Relaxed point defects in Ge2Y7Na3S8 (P1)

Each is one defect in a periodic cell, named by the atoms that it adds and removes. Nearby atoms may have rearranged, and its site needn't be the most stable one. Unless it was free, the lattice is the bulk crystal's, which may come from another functional.

Y in place of one Ge atom (Ge5Na9S24Y22, charge +7), loosely relaxed in r2SCAN:
60
Lattice="-3.4826 -2.9168 9.6096 -8.1879 -6.8634 0.0182 4.5626 -13.7062 0.021" pbc="T T T"
Ge -1.075 -6.914 0.036
Ge -2.484 -13.749 0.1
Y -1.189 -16.227 0.522
Y -7.085 -9.26 0.455
Y -0.293 -9.441 0.686
Na 2.36 -14.346 1.032
S -5.988 -11.822 0.981
S -4.662 -4.997 0.982
S 0.918 -11.926 1.202
Na -3.535 -7.646 1.466
Na -4.87 -14.454 1.554
S -3.587 -17.014 2.02
S -1.147 -3.215 2.067
S -2.343 -10.278 2.218
Y -6.916 -5.861 2.315
Y -1.394 -12.842 2.383
Y 0.023 -5.824 2.402
S -5.898 -8.461 2.814
S -0.321 -15.302 2.932
S 0.974 -8.651 3.002
Y -5.724 -17.768 3.297
Y -4.778 -10.971 3.332
Y -3.513 -4.203 3.313
Na 2.022 -15.022 3.56
S -3.518 -13.487 3.894
S -2.242 -6.542 3.937
S -4.555 -20.103 3.958
Y -2.455 -16.129 4.323
Y -7.975 -9.225 4.374
Y -1.377 -8.95 4.367
Ge -5.753 -4.887 4.736
Ge -6.97 -11.738 4.869
Na -5.95 -14.356 5.329
Na -4.657 -7.478 5.303
S -4.728 -16.897 5.739
S -2.322 -2.972 5.722
S -3.45 -10.081 5.782
Y -3.358 -19.41 6.255
Y -2.817 -12.697 6.307
Y -1.045 -5.642 6.29
S -8.353 -15.18 6.708
S -1.673 -15.249 6.717
Y 0.773 -14.444 6.675
S -6.991 -8.245 6.726
Y -4.654 -4.086 7.188
Y -6.851 -17.421 7.312
Y -5.844 -10.754 7.306
S -5.532 -19.966 7.747
S -0.731 -12.08 7.698
S -3.318 -6.418 7.698
S -4.726 -13.357 7.906
Y -2.382 -8.913 8.231
Y -9.098 -8.977 8.251
Y -3.657 -15.874 8.379
S -2.456 -18.352 8.617
S -8.216 -11.503 8.627
Na -7.137 -14.041 9.197
Na -5.727 -7.188 9.161
Ge -7.021 -23.262 9.355
Na -0.307 -13.979 9.566

Y in place of one Ge atom (Ge5Na9S24Y22, charge +4, atomic moments summing to 0.6 μB), loosely relaxed in r2SCAN:
60
Lattice="-3.4826 -2.9168 9.6096 -8.1879 -6.8634 0.0182 4.5626 -13.7062 0.021" pbc="T T T"
Y -1.265 -16.289 0.441
Y -6.956 -9.403 0.486
Y -0.056 -9.355 0.456
Y 3.638 -12.82 0.917
S -4.593 -5.066 0.947
S 1.133 -11.987 0.991
S -5.928 -11.865 0.968
Na -4.76 -14.547 1.437
Na 1.832 -15.107 1.464
Na -3.417 -7.778 1.457
S -3.494 -17.419 1.862
S -2.28 -10.311 2.028
S -1.051 -3.346 1.976
Y -1.194 -12.85 2.436
Y 0.057 -5.95 2.382
Y -6.432 -6.046 2.63
S -0.214 -15.494 2.918
S -5.804 -8.631 2.881
S 1.094 -8.56 2.859
Y -4.646 -11.107 3.332
Y -3.363 -4.193 3.395
Y -5.974 -17.794 3.476
S -4.492 -20.369 3.588
S -3.433 -13.594 3.91
S -2.2 -6.644 3.905
Y -2.403 -16.147 4.333
Y -8.085 -9.333 4.332
Y -1.193 -9.272 4.318
Ge -6.933 -11.794 4.814
Ge 0.013 -11.796 4.845
Ge -5.653 -4.883 4.909
Na 1.159 -14.393 5.211
Na -5.85 -14.371 5.345
Na -4.575 -7.54 5.395
S -3.483 -10.083 5.749
S -4.67 -16.958 5.767
S -2.245 -3.186 5.791
Y -3.461 -19.466 6.209
Y -2.332 -12.576 6.229
Y -1.023 -5.741 6.234
S -8.333 -15.153 6.724
S -1.357 -15.202 6.72
S -7.137 -8.312 6.707
Y -7.051 -17.553 7.241
Y -5.795 -10.822 7.238
Y -4.612 -3.927 7.259
S -5.662 -20.226 7.676
S -4.534 -13.326 7.728
S -3.313 -6.342 7.747
Y -3.606 -15.886 8.215
Y -9.262 -9.019 8.227
Y -2.384 -8.976 8.205
Na 0.044 -13.646 8.381
S -2.396 -18.409 8.54
S -8.261 -11.503 8.62
S -1.269 -11.454 8.554
Na -6.972 -14.08 9.137
Na -5.741 -7.242 9.054
Ge -5.824 -16.708 9.631
Ge -4.619 -9.814 9.591

Y in place of one Na atom (Ge6Na8S24Y22, charge +2), relaxed in r2SCAN:
60
Lattice="-3.4826 -2.9168 9.6096 -8.1879 -6.8634 0.0182 4.5626 -13.7062 0.021" pbc="T T T"
Y -1.31 -16.231 0.499
Y -6.968 -9.368 0.456
Y -0.05 -9.401 0.471
S -4.637 -5.044 0.933
S -5.924 -11.922 0.989
S 1.052 -11.907 0.976
Na -4.722 -14.563 1.479
Na 2.239 -14.502 1.497
Na -3.53 -7.719 1.484
S -1.153 -3.429 1.939
S -3.53 -17.125 2.046
S -2.33 -10.242 2.023
Y -1.177 -12.788 2.406
Y -6.941 -5.939 2.396
Y 0.039 -5.943 2.397
S -0.12 -15.417 2.879
S -5.903 -8.571 2.872
S 1.08 -8.548 2.855
Y -5.914 -17.885 3.345
Y -4.683 -11.05 3.337
Y -3.505 -4.169 3.375
S -4.618 -20.386 3.923
S -3.434 -13.509 3.909
S -2.217 -6.645 3.898
Y -2.379 -16.114 4.333
Y -8.152 -9.253 4.315
Y -1.168 -9.277 4.321
Ge -6.99 -11.762 4.807
Ge 0.02 -11.766 4.815
Ge -5.763 -4.924 4.816
Na -5.843 -14.363 5.325
Na 1.129 -14.354 5.32
Na -4.608 -7.521 5.253
S -2.261 -3.212 5.739
S -4.683 -16.927 5.77
S -3.48 -10.08 5.76
Y -3.506 -19.422 6.234
Y -2.26 -12.603 6.232
Y -1.062 -5.751 6.215
S -8.346 -15.159 6.727
S -1.355 -15.169 6.729
S -7.06 -8.286 6.786
Y -5.825 -10.828 7.211
Y -4.617 -3.903 7.223
Y -7.017 -17.662 7.25
S -5.736 -20.162 7.722
S -4.531 -13.292 7.72
S -3.429 -6.481 7.749
Y -3.581 -15.851 8.234
Y -9.38 -9.024 8.207
Y -2.322 -9.032 8.221
S -2.403 -18.479 8.622
S -8.218 -11.549 8.566
S -1.255 -11.537 8.584
Na -6.989 -14.073 9.118
Na -0.019 -14.059 9.119
Y -5.783 -7.282 9.132
Ge -5.828 -16.667 9.608
Ge -11.607 -9.82 9.614
Ge -4.662 -9.792 9.589
